Relaxed surfaces of NaCa3Nb4N8 (R-3m)

Miller indices refer to the conventional cell with roughly a = 6.3 Å, c = 16.7 Å. A slab's termination, or an adsorbate's site, needn't be the most stable one. Unless it was free, the lattice is the bulk crystal's, which may come from another functional.

A (01-12) slab (9 Ca, 24 N, 3 Na and 12 Nb atoms), relaxed in r2SCAN with the first 16 atoms held:
48
Lattice="6.3054 0 0 0 6.6565 0 0 0 26.7074" pbc="T T F"
N 1.565 1.809 12.082
N 4.74 1.809 12.082
Nb 0 0.342 12.203
Nb 3.153 0.342 12.203
Ca 0 3.67 12.203
Na 3.153 3.67 12.203
N 1.565 5.531 12.323
N 4.74 5.531 12.323
N 0 0.327 14.351
N 3.153 0.359 14.388
Ca 1.576 2.177 14.488
Ca 4.729 2.177 14.488
Nb 1.576 5.505 14.488
Nb 4.729 5.505 14.488
N 0 3.995 14.589
N 3.153 4.027 14.626
Na 0 6.644 7.397
Ca 3.153 0.101 7.452
N 1.604 4.695 7.546
N 4.701 4.695 7.546
N 1.562 1.898 7.761
N 4.743 1.898 7.761
Nb 3.153 3.455 7.811
Nb 0 3.298 7.855
N 3.153 3.338 9.776
N 0 3.362 9.792
N 3.153 0.291 9.898
Nb 1.611 1.743 9.943
Nb 4.694 1.743 9.943
Ca 1.576 5.214 9.939
Ca 4.729 5.214 9.939
N 0 0.332 10.039
Ca 3.153 0.618 16.739
Nb 0 4.145 16.724
Nb 3.153 4.106 16.744
Na 0 0.651 16.756
N 1.575 5.495 16.759
N 4.73 5.495 16.759
N 1.585 2.506 16.911
N 4.72 2.506 16.911
Nb 1.562 2.45 18.841
Nb 4.743 2.45 18.841
N 0 3.946 18.997
N 3.153 3.934 19.012
N 3.153 1.076 19.114
N 0 1.104 19.192
Ca 1.565 5.786 19.196
Ca 4.74 5.786 19.196
